Relaxed crystal structures

Ta3SiN4 (Pm-3m), relaxed in r2SCAN:
{"group": "Pm-3m", "cell": {"a": 4.391}, "sites": [["Ta", "3c", 0, 0.5, 0.5], ["Si", "1a", 0, 0, 0], ["N", "1b", 0.5, 0.5, 0.5], ["N", "3d", 0.5, 0, 0]]}

Lu3ZrN4 (Cmmm), relaxed in r2SCAN:
{"group": "Cmmm", "cell": {"a": 6.634, "b": 9.359, "c": 3.31}, "sites": [["Lu", "2a", 0, 0, 0], ["Lu", "4f", 0.25, 0.25, 0.5], ["Zr", "2b", 0.5, 0, 0], ["N", "4h", 0.2572, 0, 0.5], ["N", "4i", 0, 0.2547, 0]]}

Lu3HfN4 (Cmmm), relaxed in r2SCAN:
{"group": "Cmmm", "cell": {"a": 6.612, "b": 9.325, "c": 3.297}, "sites": [["Lu", "2a", 0, 0, 0], ["Lu", "4f", 0.25, 0.25, 0.5], ["Hf", "2b", 0.5, 0, 0], ["N", "4h", 0.2607, 0, 0.5], ["N", "4i", 0, 0.2565, 0]]}

Lu3ZrN4 (C2/m), relaxed in r2SCAN:
{"group": "C2/m", "cell": {"a": 5.734, "b": 9.932, "c": 10.993, "beta": 99.99}, "sites": [["Lu", "2a", 0, 0, 0], ["Lu", "4h", 0, 0.1667, 0.5], ["Lu", "4i", 0.2497, 0, 0.7506], ["Lu", "8j", 0.2495, 0.1666, 0.2494], ["Zr", "2d", 0, 0.5, 0.5], ["Zr", "4g", 0, 0.3334, 0], ["N", "4i", 0.1332, 0, 0.377], ["N", "4i", 0.3795, 0, 0.1209], ["N", "8j", 0.1218, 0.3371, 0.3767], ["N", "8j", 0.1292, 0.1696, 0.8792]]}

Lu3ZrN4 (P63/mmc), relaxed in r2SCAN:
{"group": "P6_3/mmc", "cell": {"a": 3.297, "c": 21.955}, "sites": [["Lu", "2a", 0, 0, 0], ["Lu", "4f", "1/3", "2/3", 0.6251], ["Zr", "2c", "1/3", "2/3", 0.25], ["N", "4e", 0, 0, 0.1874], ["N", "4f", "1/3", "2/3", 0.0627]]}
